Relaxed surfaces of BaFe8CoSi4 (I4/mcm)

Miller indices refer to the conventional cell with roughly a = 8.1 Å, c = 11.8 Å. A slab's termination, or an adsorbate's site, needn't be the most stable one. Unless it was free, the lattice is the bulk crystal's, which may come from another functional.

A (001) slab with Ba3CoFe4Si4 beyond the crystal's formula (Ba6Co4Fe28Si16, net moment 79.3 μB), relaxed in r2SCAN:
54
Lattice="8.1631 0 0 0 8.1631 0 0 0 27.6485" pbc="T T F"
Ba 0 0 7.956
Ba 4.082 4.082 7.956
Fe 0.911 3.171 9.013
Fe 7.252 4.992 9.013
Si 2.567 1.515 9.581
Si 6.736 2.654 9.619
Si 1.427 5.509 9.619
Si 5.596 6.648 9.581
Co 4.082 0 10.559
Fe 6.423 0.522 10.847
Fe 4.604 2.341 10.847
Fe 3.559 5.822 10.847
Fe 1.74 7.641 10.847
Fe 0.49 1.64 10.917
Fe 2.442 3.592 10.917
Fe 5.721 4.571 10.917
Fe 7.673 6.523 10.917
Co 0 4.082 11.033
Si 2.636 1.445 12.167
Si 5.527 6.718 12.167
Si 6.703 2.621 12.263
Si 1.46 5.542 12.263
Fe 4.981 0.899 12.873
Fe 3.182 7.264 12.873
Fe 0.949 3.132 13.038
Fe 7.214 5.031 13.038
Ba 0 0 13.824
Ba 4.082 4.082 13.824
Fe 3.132 0.949 14.61
Fe 5.031 7.214 14.61
Fe 7.264 3.182 14.775
Fe 0.899 4.981 14.775
Si 5.542 1.46 15.385
Si 2.621 6.703 15.385
Si 1.445 2.636 15.481
Si 6.718 5.527 15.481
Co 4.082 0 16.615
Fe 1.64 0.49 16.732
Fe 3.592 2.442 16.732
Fe 4.571 5.721 16.732
Fe 6.523 7.673 16.732
Fe 7.641 1.74 16.801
Fe 5.822 3.559 16.801
Fe 2.341 4.604 16.801
Fe 0.522 6.423 16.801
Co 0 4.082 17.09
Si 5.509 1.427 18.029
Si 2.654 6.736 18.029
Si 1.515 2.567 18.067
Si 6.648 5.596 18.067
Fe 3.171 0.911 18.635
Fe 4.992 7.252 18.635
Ba 0 0 19.693
Ba 4.082 4.082 19.693

A (001) slab with Ba6Co2Fe6Si8 beyond the crystal's formula (Ba12Co8Fe54Si32, net moment 154.2 μB), relaxed in r2SCAN:
106
Lattice="11.5444 0 0 0 11.5444 0 0 0 27.6485" pbc="T T F"
Ba 0.004 0.012 7.966
Ba 5.768 0.012 7.966
Ba 0.036 5.705 7.996
Ba 5.736 5.705 7.996
Fe 2.886 1.625 8.992
Fe 8.658 7.368 9.007
Fe 8.658 9.942 9.012
Si 8.658 0.746 9.59
Si 0.859 2.843 9.61
Si 4.913 2.843 9.61
Si 8.658 5.025 9.566
Si 6.638 8.653 9.619
Si 10.678 8.653 9.619
Si 2.886 10.818 9.606
Si 2.886 6.575 9.701
Co 8.658 2.889 10.565
Co 2.886 8.7 10.606
Fe 6.621 4.168 10.833
Fe 10.696 4.168 10.833
Fe 1.509 0.811 10.929
Fe 4.263 0.811 10.929
Fe 6.637 1.584 10.874
Fe 10.68 1.584 10.874
Co 2.886 2.956 10.914
Fe 1.548 4.946 10.907
Fe 4.224 4.946 10.907
Fe 7.281 6.583 10.915
Fe 10.035 6.583 10.915
Fe 0.856 7.383 10.857
Fe 4.916 7.383 10.857
Fe 0.854 9.959 10.873
Fe 4.918 9.959 10.873
Fe 7.288 10.723 10.922
Fe 10.028 10.723 10.922
Co 8.658 8.65 11.034
Si 8.658 0.842 12.176
Si 0.838 2.873 12.232
Si 4.934 2.873 12.232
Si 8.658 4.927 12.159
Si 2.886 6.625 12.194
Si 2.886 10.717 12.203
Si 6.594 8.654 12.272
Si 10.722 8.654 12.272
Fe 7.378 2.893 12.874
Fe 9.939 2.893 12.874
Fe 1.605 8.659 12.902
Fe 4.167 8.659 12.902
Fe 2.886 1.586 12.991
Fe 2.886 4.232 13.008
Fe 8.658 7.31 13.042
Fe 8.658 9.99 13.043
Ba 0.002 0 13.824
Ba 5.771 0 13.824
Ba 5.774 5.772 13.824
Ba 11.542 5.772 13.824
Fe 8.658 1.554 14.606
Fe 8.658 4.235 14.606
Fe 2.886 7.312 14.641
Fe 1.605 2.886 14.747
Fe 4.167 2.886 14.747
Fe 2.886 9.958 14.657
Fe 7.378 8.652 14.775
Fe 9.939 8.652 14.775
Si 2.886 0.827 15.445
Si 6.594 2.891 15.377
Si 10.722 2.891 15.377
Si 0.838 8.671 15.417
Si 4.934 8.671 15.417
Si 2.886 4.919 15.454
Si 8.658 6.618 15.49
Si 8.658 10.703 15.472
Co 8.658 2.895 16.614
Fe 7.288 0.822 16.726
Fe 10.028 0.822 16.726
Fe 7.281 4.962 16.733
Fe 10.035 4.962 16.733
Fe 1.548 6.598 16.742
Fe 4.224 6.598 16.742
Co 2.886 8.588 16.735
Fe 1.509 10.733 16.719
Fe 4.263 10.733 16.719
Fe 0.854 1.585 16.775
Fe 4.918 1.585 16.775
Fe 0.856 4.161 16.791
Fe 4.916 4.161 16.791
Fe 6.621 7.377 16.815
Fe 10.696 7.377 16.815
Fe 6.637 9.961 16.774
Fe 10.68 9.961 16.774
Co 2.886 2.844 17.042
Co 8.658 8.656 17.083
Si 2.886 4.969 17.947
Si 2.886 0.726 18.042
Si 6.638 2.891 18.029
Si 10.678 2.891 18.029
Si 0.859 8.702 18.039
Si 4.913 8.702 18.039
Si 8.658 6.519 18.083
Si 8.658 10.799 18.058
Fe 8.658 1.602 18.636
Fe 8.658 4.176 18.641
Fe 2.886 9.92 18.656
Ba 0.036 5.839 19.653
Ba 5.736 5.839 19.653
Ba 0.004 11.532 19.683
Ba 5.768 11.532 19.683

A (001) slab with Ba3CoFe4Si8 beyond the crystal's formula (Ba6Co4Fe28Si20, net moment 77.9 μB), relaxed in r2SCAN:
58
Lattice="8.1631 0 0 0 8.1631 0 0 0 27.6485" pbc="T T F"
Ba 0 0 7.861
Ba 4.082 4.082 7.861
Si 5.062 0.98 8.769
Si 3.101 7.183 8.769
Fe 0.922 3.16 9.006
Fe 7.241 5.003 9.006
Si 2.601 1.481 9.515
Si 5.562 6.683 9.515
Si 6.742 2.661 9.584
Si 1.421 5.503 9.584
Co 4.082 0 10.752
Fe 6.465 0.514 10.843
Fe 4.595 2.383 10.843
Fe 3.568 5.78 10.843
Fe 1.698 7.649 10.843
Fe 0.503 1.656 10.895
Fe 2.425 3.579 10.895
Fe 5.738 4.584 10.895
Fe 7.66 6.507 10.895
Co 0 4.082 11.023
Si 2.634 1.447 12.183
Si 6.703 2.621 12.249
Si 1.46 5.542 12.249
Si 5.529 6.716 12.183
Fe 5.001 0.919 12.901
Fe 3.162 7.244 12.901
Fe 0.945 3.136 13.029
Fe 7.218 5.027 13.029
Ba 0 0 13.824
Ba 4.082 4.082 13.824
Fe 3.136 0.945 14.619
Fe 5.027 7.218 14.619
Fe 7.244 3.162 14.747
Fe 0.919 5.001 14.747
Si 5.542 1.46 15.4
Si 2.621 6.703 15.4
Si 1.447 2.634 15.466
Si 6.716 5.529 15.466
Co 4.082 0 16.625
Fe 1.656 0.503 16.753
Fe 7.649 1.698 16.805
Fe 3.579 2.425 16.753
Fe 5.78 3.568 16.805
Fe 2.383 4.595 16.805
Fe 4.584 5.738 16.753
Fe 0.514 6.465 16.805
Fe 6.507 7.66 16.753
Co 0 4.082 16.897
Si 5.503 1.421 18.065
Si 1.481 2.601 18.133
Si 6.683 5.562 18.133
Si 2.661 6.742 18.065
Fe 3.16 0.922 18.643
Fe 5.003 7.241 18.643
Si 7.183 3.101 18.88
Si 0.98 5.062 18.88
Ba 0 0 19.787
Ba 4.082 4.082 19.787

A (001) slab with Ba5CoSi6 beyond the crystal's formula (Ba12Co8Fe56Si34, net moment 161.5 μB), relaxed in r2SCAN:
110
Lattice="8.1631 0 0 0 16.3262 0 0 0 30.8751" pbc="T T F"
Si 7.205 13.185 8.995
Ba 8.127 0.052 9.509
Ba 4.036 12.186 9.5
Ba 4.1 4.06 9.611
Ba 0.007 8.188 9.612
Fe 7.248 11.33 10.539
Fe 0.9 13.139 10.529
Fe 3.164 0.87 10.627
Fe 4.983 15.383 10.59
Si 2.605 14.825 11.13
Si 5.506 1.406 11.228
Si 1.546 2.561 11.192
Si 5.618 9.69 11.208
Si 6.708 5.553 11.265
Si 2.627 6.696 11.262
Si 1.41 10.827 11.263
Si 6.665 13.73 11.268
Co 0.047 4.067 12.191
Co 4.124 8.178 12.197
Fe 5.833 3.546 12.445
Fe 2.374 4.591 12.441
Fe 4.605 5.775 12.436
Fe 0.524 6.467 12.432
Fe 1.655 0.478 12.52
Fe 7.648 1.726 12.47
Fe 3.604 2.428 12.541
Fe 6.455 7.654 12.451
Fe 1.743 8.694 12.459
Fe 7.669 9.824 12.519
Fe 3.561 10.519 12.487
Fe 5.728 11.759 12.541
Fe 2.391 12.755 12.523
Fe 4.562 13.939 12.537
Fe 0.498 14.625 12.538
Co 8.131 12.249 12.61
Fe 6.5 15.831 12.558
Co 4.064 16.321 12.633
Si 1.46 2.632 13.787
Si 6.731 5.525 13.766
Si 2.649 6.715 13.764
Si 5.54 9.608 13.798
Si 5.542 1.462 13.884
Si 1.447 10.784 13.889
Si 6.689 13.707 13.908
Si 2.615 14.87 13.893
Fe 7.274 3.18 14.483
Fe 0.929 5.005 14.479
Fe 5.008 7.237 14.476
Fe 3.191 9.062 14.494
Fe 3.131 0.946 14.653
Fe 7.207 11.311 14.652
Fe 0.92 13.178 14.65
Fe 5.01 15.397 14.654
Ba 4.087 4.082 15.408
Ba 0.012 8.163 15.41
Ba 8.157 0 15.467
Ba 4.07 12.245 15.466
Fe 0.951 3.135 16.222
Fe 7.235 5.01 16.221
Fe 3.162 7.23 16.225
Fe 5.038 9.097 16.223
Fe 4.971 0.902 16.392
Fe 0.89 11.346 16.382
Fe 7.237 13.171 16.399
Fe 3.152 15.402 16.396
Si 6.703 2.62 16.991
Si 1.467 5.537 16.983
Si 5.556 6.701 16.967
Si 2.635 9.624 16.986
Si 2.622 1.449 17.088
Si 6.704 10.799 17.077
Si 1.433 13.693 17.111
Si 5.513 14.883 17.109
Co 0.017 4.087 18.242
Fe 0.477 1.653 18.334
Fe 5.744 4.577 18.317
Fe 3.583 5.782 18.337
Fe 7.683 6.469 18.338
Co 4.114 8.159 18.265
Fe 6.517 8.649 18.334
Fe 6.412 0.535 18.43
Fe 4.596 2.356 18.405
Fe 2.426 3.604 18.355
Fe 1.69 7.653 18.352
Fe 0.521 9.889 18.389
Fe 4.576 10.583 18.356
Fe 2.338 11.714 18.416
Fe 5.789 12.754 18.424
Fe 3.557 13.94 18.443
Fe 7.64 14.633 18.439
Fe 1.708 15.817 18.434
Co 4.034 0.015 18.684
Co 8.12 12.23 18.678
Si 6.739 2.676 19.647
Si 5.58 6.678 19.607
Si 2.671 9.581 19.613
Si 1.455 13.712 19.613
Si 5.537 14.855 19.61
Si 2.535 1.52 19.683
Si 1.477 5.583 19.745
Si 6.626 10.718 19.667
Fe 0.917 3.212 20.248
Fe 7.261 5.025 20.285
Fe 3.181 7.268 20.346
Fe 4.997 9.078 20.336
Ba 8.145 0.021 21.264
Ba 4.075 12.22 21.263
Ba 4.118 4.029 21.366
Ba 0.046 8.222 21.375
Si 5.039 7.223 21.88

A (001) slab with Ba3CoFe2Si4 beyond the crystal's formula (Ba6Co4Fe26Si16, net moment 74.8 μB), relaxed in r2SCAN:
52
Lattice="8.1631 0 0 0 8.1631 0 0 0 27.6485" pbc="T T F"
Ba 0.061 0.018 8.008
Ba 4.1 4.143 8.008
Fe 4.975 0.894 8.983
Si 2.681 1.473 9.608
Si 6.639 2.558 9.596
Si 5.555 6.763 9.608
Si 1.471 5.553 9.707
Co 8.132 4.051 10.624
Fe 6.521 0.498 10.929
Fe 0.53 1.722 10.862
Fe 4.58 2.439 10.929
Fe 2.346 3.561 10.887
Fe 5.804 4.611 10.862
Fe 3.573 5.774 10.909
Fe 7.643 6.427 10.887
Fe 1.692 7.655 10.909
Co 4.039 8.12 10.909
Si 2.647 1.46 12.24
Si 6.71 2.628 12.199
Si 1.439 5.521 12.203
Si 5.542 6.729 12.24
Fe 0.909 3.165 12.906
Fe 7.247 4.991 12.906
Fe 5.004 0.923 12.992
Fe 3.136 7.218 13.007
Ba 8.16 0.003 13.824
Ba 4.085 4.078 13.824
Fe 0.945 5.027 14.642
Fe 3.172 0.916 14.742
Fe 7.24 3.159 14.656
Fe 4.998 7.254 14.742
Si 5.535 1.453 15.449
Si 1.434 2.621 15.408
Si 6.703 5.516 15.408
Si 2.642 6.724 15.445
Fe 7.665 1.642 16.72
Fe 5.724 3.583 16.72
Co 0.043 4.124 16.739
Fe 2.389 4.59 16.739
Fe 0.508 6.471 16.739
Fe 1.736 0.52 16.761
Fe 3.552 2.359 16.786
Fe 4.602 5.817 16.761
Fe 6.441 7.633 16.786
Co 4.112 0.031 17.025
Si 2.61 6.692 17.941
Si 1.4 2.608 18.041
Si 6.69 5.482 18.041
Si 5.606 1.524 18.052
Fe 7.27 3.188 18.666
Ba 4.02 4.063 19.64
Ba 8.145 8.102 19.64

A (001) slab with Ba6Co2Fe6Si10 beyond the crystal's formula (Ba12Co8Fe54Si34, net moment 156 μB), relaxed in r2SCAN:
108
Lattice="8.1631 0 0 0 16.3262 0 0 0 30.8751" pbc="T T F"
Si 0.913 3.15 8.986
Ba 4.096 4.131 9.51
Ba 8.131 16.289 9.549
Ba 8.155 8.162 9.617
Ba 4.069 12.329 9.651
Fe 7.232 3.194 10.535
Fe 0.886 4.998 10.532
Fe 3.177 0.918 10.614
Si 5.531 1.535 11.199
Si 2.53 6.636 11.204
Si 2.607 14.927 11.213
Si 1.477 2.602 11.254
Si 6.737 5.505 11.269
Si 5.547 9.64 11.268
Si 1.474 10.771 11.283
Si 6.69 13.729 11.309
Co 4.043 8.147 12.18
Co 8.16 12.229 12.288
Fe 3.568 10.546 12.45
Fe 1.66 0.505 12.544
Fe 7.649 1.684 12.536
Fe 3.575 2.41 12.537
Fe 5.761 3.586 12.543
Fe 2.413 4.573 12.545
Fe 4.59 5.808 12.486
Fe 0.485 6.502 12.519
Fe 6.417 7.633 12.464
Fe 1.716 8.67 12.463
Fe 7.649 9.857 12.464
Fe 5.804 11.731 12.47
Fe 2.356 12.789 12.462
Fe 4.594 13.947 12.519
Fe 0.524 14.6 12.509
Fe 6.479 15.822 12.522
Co 4.143 16.293 12.487
Co 0.017 4.073 12.609
Si 2.62 6.716 13.8
Si 5.52 9.61 13.777
Si 1.45 10.801 13.808
Si 6.725 13.687 13.825
Si 2.628 14.892 13.843
Si 5.525 1.46 13.863
Si 1.461 2.61 13.91
Si 6.712 5.543 13.896
Fe 4.97 7.265 14.49
Fe 3.169 9.077 14.471
Fe 7.235 11.31 14.526
Fe 0.921 13.156 14.537
Fe 3.18 0.906 14.589
Fe 0.949 5.012 14.649
Fe 5.025 15.39 14.611
Fe 7.236 3.143 14.652
Ba 8.161 8.163 15.414
Ba 4.079 12.244 15.41
Ba 0.003 0.001 15.465
Ba 4.084 4.082 15.462
Fe 3.132 7.233 16.226
Fe 5.009 9.101 16.223
Fe 5.01 0.934 16.349
Fe 0.901 11.339 16.286
Fe 7.22 13.181 16.264
Fe 3.16 15.415 16.338
Fe 0.912 3.167 16.404
Fe 7.275 4.98 16.385
Si 5.532 6.701 16.979
Si 2.62 9.635 16.965
Si 6.72 10.785 17.012
Si 1.453 13.679 17.032
Si 2.632 1.444 17.067
Si 6.725 2.635 17.098
Si 1.462 5.529 17.075
Si 5.52 14.884 17.05
Fe 1.669 7.672 18.33
Co 4.064 8.172 18.266
Fe 6.484 8.659 18.332
Fe 0.507 9.834 18.338
Fe 4.596 10.56 18.339
Fe 2.421 11.74 18.331
Fe 6.441 0.514 18.405
Fe 0.513 1.699 18.425
Fe 4.596 2.388 18.411
Fe 2.365 3.575 18.412
Fe 5.828 4.612 18.411
Fe 3.596 5.742 18.356
Fe 7.655 6.436 18.389
Co 8.102 12.277 18.388
Fe 5.766 12.749 18.353
Fe 3.558 13.971 18.366
Fe 7.651 14.624 18.356
Fe 1.726 15.781 18.413
Co 4.085 0.015 18.587
Co 0.038 4.097 18.696
Si 2.607 1.473 19.593
Si 6.698 2.604 19.607
Si 5.508 6.739 19.606
Si 2.604 9.642 19.621
Si 5.554 14.842 19.566
Si 1.551 5.608 19.671
Si 6.714 10.71 19.676
Si 1.475 13.643 19.662
Fe 3.195 7.246 20.343
Fe 5.013 9.051 20.34
Fe 0.905 11.326 20.261
Ba 0.013 16.242 21.224
Ba 4.09 4.083 21.258
Ba 4.113 12.281 21.326
Ba 8.149 8.113 21.365
Si 3.169 9.094 21.889

A (001) slab with Ba3CoFe2Si10 beyond the crystal's formula (Ba6Co4Fe26Si22, net moment 70 μB), relaxed in r2SCAN:
58
Lattice="8.1631 0 0 0 8.1631 0 0 0 27.6485" pbc="T T F"
Ba 4.158 4.11 7.896
Ba 8.135 8.087 7.896
Si 5.06 0.963 8.802
Si 3.118 7.185 8.802
Si 7.274 4.971 8.881
Fe 0.929 3.153 9.003
Si 2.6 1.481 9.527
Si 5.511 6.734 9.643
Si 6.758 2.637 9.652
Si 1.445 5.486 9.652
Co 4.035 0.047 10.802
Fe 6.461 0.5 10.877
Fe 0.503 1.633 10.894
Fe 4.609 2.408 10.857
Fe 2.449 3.579 10.894
Fe 5.759 4.614 10.88
Fe 3.581 5.784 10.877
Fe 7.63 6.486 10.88
Fe 1.674 7.635 10.857
Co 8.145 4.1 10.967
Si 2.63 1.452 12.206
Si 6.716 2.632 12.249
Si 1.45 5.529 12.249
Si 5.52 6.725 12.213
Fe 5.004 0.934 12.933
Fe 3.148 7.241 12.933
Fe 0.94 3.142 12.988
Fe 7.212 5.032 13.012
Ba 4.085 4.085 13.824
Ba 8.16 8.16 13.824
Fe 5.032 7.212 14.637
Fe 3.142 0.94 14.66
Fe 7.241 3.148 14.716
Fe 0.934 5.004 14.716
Si 5.529 1.45 15.4
Si 1.452 2.63 15.443
Si 6.725 5.52 15.436
Si 2.632 6.716 15.4
Co 4.1 8.145 16.681
Fe 1.633 0.503 16.755
Fe 7.635 1.674 16.792
Fe 3.579 2.449 16.755
Fe 5.784 3.581 16.771
Co 0.047 4.035 16.846
Fe 2.408 4.609 16.792
Fe 4.614 5.759 16.769
Fe 0.5 6.461 16.771
Fe 6.486 7.63 16.769
Si 5.486 1.445 17.996
Si 6.734 5.511 18.006
Si 2.637 6.758 17.996
Si 1.481 2.6 18.121
Fe 3.153 0.929 18.645
Si 7.185 3.118 18.847
Si 0.963 5.06 18.847
Si 4.971 7.274 18.768
Ba 4.11 4.158 19.753
Ba 8.087 8.135 19.753

A (001) slab with Ba6Co2Fe2Si8 beyond the crystal's formula (Ba12Co8Fe50Si32, net moment 145.8 μB), relaxed in r2SCAN:
102
Lattice="11.5444 0 0 0 11.5444 0 0 0 27.6485" pbc="T T F"
Ba 5.776 0.006 8.026
Ba 5.776 5.766 8.026
Ba 0.056 5.831 8.056
Ba 0.056 11.486 8.056
Fe 4.148 8.658 8.986
Si 2.935 6.628 9.615
Si 6.504 8.658 9.607
Si 2.935 10.688 9.615
Si 8.666 0.791 9.701
Si 0.794 2.886 9.682
Si 4.977 2.886 9.703
Si 8.666 4.981 9.701
Si 10.75 8.658 9.69
Co 8.624 8.658 10.623
Co 2.88 2.886 10.665
Co 8.663 2.886 10.702
Fe 1.603 0.835 10.858
Fe 4.189 0.853 10.898
Fe 6.627 1.57 10.896
Fe 10.7 1.569 10.885
Fe 6.627 4.202 10.896
Fe 10.7 4.203 10.885
Fe 1.603 4.937 10.858
Fe 4.189 4.919 10.898
Fe 7.346 6.636 10.894
Fe 9.958 6.638 10.895
Fe 0.839 7.338 10.919
Fe 4.956 7.294 10.938
Co 2.828 8.658 10.903
Fe 0.839 9.978 10.919
Fe 4.956 10.023 10.938
Fe 7.346 10.681 10.894
Fe 9.958 10.678 10.895
Si 8.66 0.827 12.238
Si 0.841 2.886 12.204
Si 4.938 2.886 12.213
Si 8.66 4.945 12.238
Si 2.903 6.612 12.244
Si 6.599 8.658 12.225
Si 10.693 8.658 12.224
Si 2.903 10.704 12.244
Fe 2.886 1.588 12.914
Fe 7.362 2.886 12.936
Fe 9.958 2.886 12.929
Fe 2.886 4.184 12.914
Fe 8.652 7.385 12.923
Fe 8.652 9.931 12.923
Fe 1.563 8.658 13.006
Fe 4.183 8.658 12.994
Ba 11.539 0.003 13.818
Ba 5.777 5.775 13.83
Ba 11.539 5.769 13.818
Ba 5.777 11.541 13.83
Fe 4.21 2.886 14.642
Fe 8.664 1.613 14.726
Fe 1.589 2.886 14.654
Fe 8.664 4.159 14.726
Fe 2.886 7.36 14.734
Fe 7.359 8.658 14.72
Fe 9.954 8.658 14.713
Fe 2.886 9.956 14.734
Si 2.869 0.84 15.404
Si 6.623 2.886 15.424
Si 10.717 2.886 15.423
Si 2.869 4.932 15.404
Si 8.656 6.6 15.411
Si 0.834 8.658 15.436
Si 4.931 8.658 15.444
Si 8.656 10.717 15.411
Fe 0.817 1.522 16.71
Fe 4.933 1.566 16.729
Co 2.944 2.886 16.746
Fe 4.933 4.206 16.729
Fe 0.817 4.251 16.71
Fe 7.358 0.866 16.753
Fe 9.971 0.863 16.755
Fe 7.358 4.906 16.753
Fe 9.971 4.909 16.755
Fe 1.583 6.625 16.751
Fe 4.169 6.608 16.79
Fe 6.617 7.341 16.764
Fe 10.69 7.342 16.753
Fe 6.617 9.976 16.764
Fe 10.69 9.974 16.753
Fe 1.583 10.692 16.751
Fe 4.169 10.709 16.79
Co 8.653 8.658 16.946
Co 8.692 2.886 17.025
Co 2.892 8.658 16.983
Si 8.651 6.563 17.948
Si 0.795 8.658 17.946
Si 8.651 10.753 17.948
Si 2.837 0.856 18.033
Si 6.566 2.886 17.958
Si 10.813 2.886 18.041
Si 2.837 4.916 18.033
Si 4.978 8.658 17.966
Fe 1.624 2.886 18.663
Ba 5.716 0.059 19.593
Ba 5.716 5.714 19.593
Ba 11.54 5.778 19.622
Ba 11.54 11.538 19.622

A (001) slab with Ba3CoFe6Si6 beyond the crystal's formula (Ba6Co4Fe30Si18, net moment 85.1 μB), relaxed in r2SCAN:
58
Lattice="8.1631 0 0 0 8.1631 0 0 0 27.6485" pbc="T T F"
Ba 8.099 0.035 7.871
Ba 4.117 4.018 7.871
Si 4.993 0.912 8.817
Fe 3.157 7.239 8.945
Fe 0.925 3.174 8.974
Fe 7.255 5.007 8.974
Si 1.467 5.549 9.431
Si 2.594 1.479 9.523
Si 5.56 6.675 9.523
Si 6.734 2.653 9.586
Fe 3.582 5.744 10.842
Fe 1.662 7.663 10.842
Co 4.095 0.014 10.867
Fe 6.474 0.53 10.854
Fe 0.485 1.673 10.905
Fe 4.612 2.392 10.854
Fe 2.417 3.579 10.86
Fe 5.754 4.567 10.905
Fe 7.661 6.498 10.86
Co 0.023 4.105 10.981
Si 2.632 1.457 12.199
Si 6.705 2.623 12.246
Si 1.466 5.547 12.223
Si 5.538 6.714 12.199
Fe 3.153 7.234 12.925
Fe 5.003 0.922 12.95
Fe 0.942 3.144 13.005
Fe 7.226 5.024 13.005
Ba 8.16 0.003 13.824
Ba 4.085 4.078 13.824
Fe 3.139 0.937 14.644
Fe 5.019 7.221 14.644
Fe 7.241 3.16 14.698
Fe 0.929 5.01 14.723
Si 5.54 1.458 15.403
Si 1.449 2.625 15.45
Si 6.707 5.531 15.45
Si 2.616 6.697 15.425
Fe 3.596 2.409 16.743
Fe 6.49 7.678 16.743
Co 4.059 8.14 16.668
Fe 1.665 0.502 16.789
Fe 7.633 1.689 16.795
Fe 5.771 3.551 16.795
Co 8.149 4.068 16.781
Fe 2.419 4.581 16.806
Fe 4.584 5.746 16.789
Fe 0.5 6.501 16.806
Si 5.51 1.429 18.062
Si 1.488 2.603 18.125
Si 6.684 5.569 18.125
Si 2.614 6.696 18.218
Fe 3.156 0.908 18.675
Fe 0.924 5.006 18.704
Fe 4.989 7.238 18.675
Si 7.251 3.17 18.832
Ba 8.128 0.064 19.778
Ba 4.146 4.046 19.778

A (001) slab with Ba3CoSi4 beyond the crystal's formula (Ba6Co4Fe24Si16, net moment 70.7 μB), relaxed in r2SCAN:
50
Lattice="8.1631 0 0 0 8.1631 0 0 0 27.6485" pbc="T T F"
Ba 0 0 8.081
Ba 4.082 4.082 8.081
Si 2.598 1.484 9.69
Si 6.68 2.598 9.69
Si 1.484 5.565 9.69
Si 5.565 6.68 9.69
Co 4.082 0 10.673
Co 0 4.082 10.673
Fe 6.44 0.511 10.907
Fe 0.511 1.723 10.907
Fe 4.593 2.358 10.907
Fe 2.358 3.57 10.907
Fe 5.805 4.593 10.907
Fe 3.57 5.805 10.907
Fe 7.652 6.44 10.907
Fe 1.723 7.652 10.907
Si 2.63 1.452 12.236
Si 6.711 2.63 12.236
Si 1.452 5.533 12.236
Si 5.533 6.711 12.236
Fe 4.989 0.907 12.935
Fe 0.907 3.174 12.935
Fe 7.256 4.989 12.935
Fe 3.174 7.256 12.935
Ba 0 0 13.824
Ba 4.082 4.082 13.824
Fe 3.174 0.907 14.714
Fe 7.256 3.174 14.714
Fe 0.907 4.989 14.714
Fe 4.989 7.256 14.714
Si 5.533 1.452 15.412
Si 1.452 2.63 15.412
Si 6.711 5.533 15.412
Si 2.63 6.711 15.412
Fe 1.723 0.511 16.741
Fe 7.652 1.723 16.741
Fe 3.57 2.358 16.741
Fe 5.805 3.57 16.741
Fe 2.358 4.593 16.741
Fe 4.593 5.805 16.741
Fe 0.511 6.44 16.741
Fe 6.44 7.652 16.741
Co 4.082 0 16.975
Co 0 4.082 16.975
Si 5.565 1.484 17.959
Si 1.484 2.598 17.959
Si 6.68 5.565 17.959
Si 2.598 6.68 17.959
Ba 0 0 19.567
Ba 4.082 4.082 19.567

A (001) slab with Ba5CoFe2Si4 beyond the crystal's formula (Ba12Co8Fe58Si32, net moment 166.9 μB), relaxed in r2SCAN:
110
Lattice="8.1631 0 0 0 16.3262 0 0 0 27.6485" pbc="T T F"
Ba 4.134 3.986 7.921
Ba 0.04 8.253 7.937
Ba 4.079 12.227 7.949
Ba 8.044 16.281 7.943
Fe 3.138 15.401 8.927
Fe 0.933 3.169 8.974
Fe 7.275 5.014 8.968
Fe 3.199 7.241 8.972
Fe 5.011 9.065 9.011
Si 2.54 1.429 9.537
Si 1.494 5.558 9.49
Si 5.57 6.69 9.496
Si 6.752 2.657 9.603
Si 2.666 9.583 9.625
Si 6.634 10.744 9.593
Si 1.484 13.741 9.554
Si 5.459 14.846 9.572
Co 8.146 12.241 10.568
Co 4.076 0.035 10.81
Fe 2.325 11.715 10.839
Fe 7.608 14.603 10.816
Fe 6.447 0.515 10.87
Fe 0.491 1.669 10.916
Fe 4.613 2.362 10.873
Fe 2.441 3.574 10.858
Fe 5.751 4.587 10.904
Fe 3.593 5.778 10.883
Fe 7.677 6.473 10.88
Fe 1.675 7.661 10.919
Fe 6.514 8.653 10.901
Fe 0.518 9.884 10.867
Fe 4.563 10.611 10.928
Fe 5.8 12.758 10.858
Fe 3.566 13.868 10.883
Fe 1.623 15.815 10.864
Co 0.032 4.091 10.976
Co 4.109 8.163 11.014
Si 1.422 13.686 12.143
Si 2.616 1.434 12.198
Si 6.715 2.63 12.244
Si 1.476 5.532 12.242
Si 6.71 10.801 12.176
Si 5.497 14.87 12.175
Si 5.554 6.708 12.261
Si 2.628 9.624 12.264
Fe 4.997 0.918 12.937
Fe 0.894 11.345 12.875
Fe 7.237 13.167 12.874
Fe 3.133 15.385 12.934
Fe 0.954 3.141 13.003
Fe 7.243 5.016 13.004
Fe 3.148 7.228 13.035
Fe 5.032 9.111 13.039
Ba 4.094 4.09 13.839
Ba 0.011 8.165 13.838
Ba 4.07 12.243 13.811
Ba 8.15 16.317 13.81
Fe 3.128 0.94 14.645
Fe 7.213 11.296 14.61
Fe 0.933 13.18 14.614
Fe 5.002 15.391 14.644
Fe 7.247 3.164 14.711
Fe 0.948 5.022 14.714
Fe 5.008 7.24 14.774
Fe 3.188 9.063 14.773
Si 5.53 1.452 15.405
Si 1.454 10.784 15.385
Si 6.691 13.7 15.387
Si 2.605 14.875 15.407
Si 1.466 2.647 15.45
Si 6.748 5.538 15.473
Si 2.659 6.721 15.505
Si 5.535 9.607 15.473
Co 8.135 12.244 16.635
Fe 3.591 2.413 16.732
Fe 7.682 9.797 16.72
Fe 5.731 11.755 16.747
Fe 2.407 12.746 16.73
Fe 6.493 15.821 16.744
Co 4.05 16.317 16.673
Fe 1.64 0.508 16.79
Fe 7.632 1.72 16.776
Fe 5.798 3.567 16.778
Co 0.006 4.047 16.839
Fe 2.458 4.593 16.785
Fe 4.637 5.805 16.833
Fe 0.516 6.54 16.766
Fe 6.445 7.649 16.79
Fe 1.756 8.693 16.809
Fe 3.563 10.524 16.781
Fe 4.568 13.935 16.768
Fe 0.489 14.63 16.765
Co 4.099 8.166 17.08
Si 5.493 1.424 18.045
Si 1.416 10.825 18.024
Si 1.541 2.653 18.112
Si 6.785 5.562 18.076
Si 2.597 6.666 18.094
Si 5.61 9.663 18.055
Si 6.675 13.717 18.152
Si 2.587 14.85 18.158
Fe 7.233 11.342 18.638
Fe 3.148 0.913 18.674
Fe 0.943 5.007 18.722
Fe 0.882 13.167 18.676
Fe 4.969 15.393 18.68
Ba 8.111 0.095 19.727
Ba 4.201 4.127 19.706
Ba 0.003 8.181 19.699
Ba 4.041 12.155 19.712
